Relaxed surfaces of Ca3Pd2 (R-3)

Miller indices refer to the conventional cell with roughly a = 8.9 Å, c = 16.9 Å. A slab's termination, or an adsorbate's site, needn't be the most stable one. Unless it was free, the lattice is the bulk crystal's, which may come from another functional.

A (10-11) slab with N added as an adsorbate (Ca18NPd12), relaxed in RPBE with the first 21 atoms held:
31
Lattice="7.7971 0 0 -2.4709 7.3952 0 0 0 28.1189" pbc="T T F"
Pd 6.167 2.05 6.431
Ca 4.041 0.064 6.531
Ca 3.966 3.933 6.929
Ca -2.359 7.394 7.664
Ca 0.148 3.903 8.027
Pd 2.397 1.811 8.301
Pd 2.793 5.993 8.764
Ca 5.366 1.74 9.294
Pd 5.419 4.951 9.462
Ca 0.198 6.947 10.322
Pd 0.463 1.707 10.381
Ca 2.733 3.664 10.681
Ca 4.247 6.81 11.615
Ca 6.548 3.651 12.066
Pd 4.339 1.34 12.206
Pd 3.843 3.999 13.413
Ca 1.634 1.687 13.553
Ca 1.464 5.924 14.004
Ca 5.448 1.675 14.938
Pd -0.078 3.632 15.238
Ca 5.512 5.787 15.297
Pd 3.017 0.449 16.112
Ca 2.753 3.654 16.382
Pd 3.036 6.782 16.925
Pd 5.779 3.279 17.335
Ca 0.259 1.247 17.601
N 5.348 6.333 17.57
Ca -0.165 5.492 17.871
Ca 4.145 1.381 18.74
Pd 1.912 3.341 19.139
Ca 4.183 5.252 19.143

A (10-11) slab with N added as an adsorbate (Ca18NPd12), relaxed in RPBE with the first 21 atoms held:
31
Lattice="7.7971 0 0 -2.4709 7.3952 0 0 0 28.1189" pbc="T T F"
Pd 6.167 2.05 6.431
Ca 4.041 0.064 6.531
Ca 3.966 3.933 6.929
Ca -2.359 7.394 7.664
Ca 0.148 3.903 8.027
Pd 2.397 1.811 8.301
Pd 2.793 5.993 8.764
Ca 5.366 1.74 9.294
Pd 5.419 4.951 9.462
Ca 0.198 6.947 10.322
Pd 0.463 1.707 10.381
Ca 2.733 3.664 10.681
Ca 4.247 6.81 11.615
Ca 6.548 3.651 12.066
Pd 4.339 1.34 12.206
Pd 3.843 3.999 13.413
Ca 1.634 1.687 13.553
Ca 1.464 5.924 14.004
Ca 5.448 1.675 14.938
Pd -0.078 3.632 15.238
Ca 5.512 5.787 15.297
Pd 2.722 0.389 16.099
Ca 2.824 3.56 16.391
Pd 2.828 6.725 16.782
Pd 5.792 3.662 17.282
Ca 0.178 1.404 17.812
Ca 0.344 5.356 17.921
N 6.282 0.066 18.527
Ca 4.484 1.422 18.791
Pd 2.085 3.34 19.246
Ca 4.22 5.403 19.232
